Relaxed crystal structures

TlErTe2 (R-3m), relaxed in r2SCAN+rVV10:
{"group": "R-3m", "cell": {"a": 4.369, "c": 24.278}, "sites": [["Tl", "3a", 0, 0, 0], ["Er", "3b", 0, 0, 0.5], ["Te", "6c", 0, 0, 0.2377]]}

K3SnTe3 (P21/c), relaxed in r2SCAN+rVV10:
{"group": "P2_1/c", "cell": {"a": 9.536, "b": 13.579, "c": 9.538, "beta": 116.34}, "sites": [["K", "4e", 0.003, 0.1553, 0.4883], ["K", "4e", 0.2254, 0.0658, 0.2032], ["K", "4e", 0.4407, 0.7179, 0.7979], ["Sn", "4e", 0.3464, 0.0083, 0.876], ["Te", "4e", 0.1685, 0.6341, 0.4262], ["Te", "4e", 0.2415, 0.1957, 0.8798], ["Te", "4e", 0.3553, 0.5266, 0.0964]]}

LaTeCl (Pnma), relaxed in r2SCAN+rVV10:
{"group": "Pnma", "cell": {"a": 7.963, "b": 4.523, "c": 9.409}, "sites": [["La", "4c", 0.2379, 0.25, 0.1311], ["Te", "4c", 0.4621, 0.25, 0.8311], ["Cl", "4c", 0.3649, 0.25, 0.4404]]}

K3SiTe3 (C2/m), relaxed in r2SCAN+rVV10:
{"group": "C2/m", "cell": {"a": 9.602, "b": 13.567, "c": 8.82, "beta": 116.99}, "sites": [["K", "4e", 0.25, 0.25, 0], ["K", "4h", 0, 0.1579, 0.5], ["K", "4i", 0.2923, 0, 0.3249], ["Si", "4i", 0.3921, 0, 0.8605], ["Te", "4i", 0.1361, 0, 0.8783], ["Te", "8j", 0.0977, 0.3483, 0.2983]]}

RbAg3Te2 (C2/m), relaxed in r2SCAN+rVV10:
{"group": "C2/m", "cell": {"a": 17.41, "b": 4.559, "c": 9.2, "beta": 112.73}, "sites": [["Rb", "4i", 0.1348, 0, 0.0473], ["Ag", "4i", 0.0613, 0, 0.4134], ["Ag", "4i", 0.3078, 0, 0.5408], ["Ag", "4i", 0.4144, 0, 0.3751], ["Te", "4i", 0.2019, 0, 0.7035], ["Te", "4i", 0.4781, 0, 0.7779]]}

RbAg3Te2 (P-1), no spin, relaxed in r2SCAN+rVV10:
{"group": "P-1", "cell": {"a": 8.949, "b": 4.564, "c": 9.193, "alpha": 91.5, "beta": 111.62, "gamma": 103.5}, "sites": [["Rb", "2i", 0.2696, 0.1252, 0.0476], ["Ag", "2i", 0.1229, 0.0815, 0.4136], ["Ag", "2i", 0.6155, 0.3043, 0.5408], ["Ag", "2i", 0.8288, 0.3841, 0.3749], ["Te", "2i", 0.4039, 0.2164, 0.7039], ["Te", "2i", 0.9565, 0.4654, 0.7773]]}

RbCu3Te2 (C2/m), relaxed in r2SCAN+rVV10:
{"group": "C2/m", "cell": {"a": 16.234, "b": 4.241, "c": 8.84, "beta": 110.65}, "sites": [["Rb", "4i", 0.1363, 0, 0.0465], ["Cu", "4i", 0.0581, 0, 0.4221], ["Cu", "4i", 0.3045, 0, 0.5276], ["Cu", "4i", 0.4196, 0, 0.4054], ["Te", "4i", 0.1973, 0, 0.6819], ["Te", "4i", 0.4756, 0, 0.7548]]}
